Relaxed structures: In0.25Ga0.75As0.1875Sb0.8125/Al0.6875Ga0.3125Sb on GaSb(001)

Each layer is strained to the substrate's lattice, and an alloy is one quasirandom cell.

A superlattice of the two layers (Al18As4Ga23In7Sb44), relaxed in r2SCAN:
96
Lattice="8.6394 0 0 0 8.6394 0 0 0 36.9955" pbc="T T T"
Ga 4.324 4.349 0.714
Ga 8.634 4.364 0.689
In 0.104 8.61 0.771
Ga 4.221 8.6 0.787
Sb 2.151 4.409 2.206
Sb 6.489 4.398 2.241
As 2.252 8.546 2.291
Sb 6.399 8.572 2.273
In 2.166 2.088 3.776
Ga 6.475 6.496 3.84
Ga 2.184 6.554 3.762
In 6.491 2.157 3.912
Sb 0.022 6.515 5.33
Sb 4.314 6.5 5.343
Sb 0.053 2.125 5.593
Sb 4.281 2.135 5.554
Ga -0.001 4.401 6.938
Ga 4.322 4.375 6.894
Ga 0.086 8.549 7.042
Ga 4.247 8.577 6.998
Sb 2.193 4.442 8.392
As 2.189 8.503 8.403
Sb 6.443 4.361 8.469
Sb 6.462 8.611 8.487
In 2.177 2.069 9.856
Ga 2.262 6.561 9.94
Ga 6.45 2.161 9.975
Ga 6.35 6.497 10.046
Sb 0.02 6.453 11.361
As 4.275 6.527 11.443
Sb 8.582 2.215 11.502
Sb 4.362 2.136 11.576
Ga 4.304 4.48 12.877
Ga 0.011 4.392 12.959
Ga 4.26 8.498 13.001
In 0.08 8.591 13.111
Sb 2.184 4.428 14.448
Sb 6.456 4.461 14.436
As 2.295 8.519 14.529
Sb 6.366 8.519 14.584
In 2.229 2.078 15.989
Ga 2.196 6.555 16.028
In 6.428 2.207 16.077
Ga 6.458 6.451 16.157
Sb 0.037 6.497 17.595
Sb 0.033 2.147 17.704
Sb 4.293 6.468 17.661
Sb 4.298 2.154 17.827
Al 0.037 4.346 19.177
Al 0.004 8.615 19.209
Ga 4.322 8.587 19.248
Al 4.289 4.351 19.268
Sb 6.505 4.337 20.732
Sb 2.138 4.337 20.8
Sb 2.161 8.618 20.773
Sb 6.484 8.617 20.765
Al 2.16 2.153 22.307
Al 6.483 2.168 22.281
Al 2.155 6.482 22.346
Al 6.488 6.466 22.315
Sb 4.328 2.167 23.846
Sb 8.635 2.155 23.847
Sb 4.331 6.47 23.863
Sb 8.631 6.479 23.873
Al 4.326 0.001 25.395
Al 8.635 0.001 25.401
Ga 4.324 4.317 25.396
Al 8.638 4.313 25.401
Sb 2.171 4.322 26.93
Sb 6.469 4.315 26.939
Sb 2.16 8.63 26.931
Sb 6.48 8.638 26.941
Al 2.159 2.155 28.466
Ga 6.473 2.154 28.462
Ga 2.161 6.477 28.467
Ga 6.476 6.48 28.465
Sb 4.328 2.144 29.991
Sb 8.626 2.163 29.994
Sb 4.322 6.489 29.994
Sb 8.635 6.473 30
Ga 4.32 0.001 31.53
Al 8.634 0.005 31.535
Al 4.335 4.311 31.511
Al 8.621 4.312 31.551
Sb 2.181 4.303 33.041
Sb 2.168 0.012 33.073
Sb 6.467 0.01 33.078
Sb 6.453 4.306 33.102
Al 2.183 2.177 34.626
Al 2.183 6.46 34.573
Al 6.447 6.49 34.613
Al 6.448 2.146 34.667
Sb 0.014 2.232 36.143
Sb 0.011 6.421 36.066
Sb 4.295 2.138 36.247
Sb 4.297 6.493 36.173
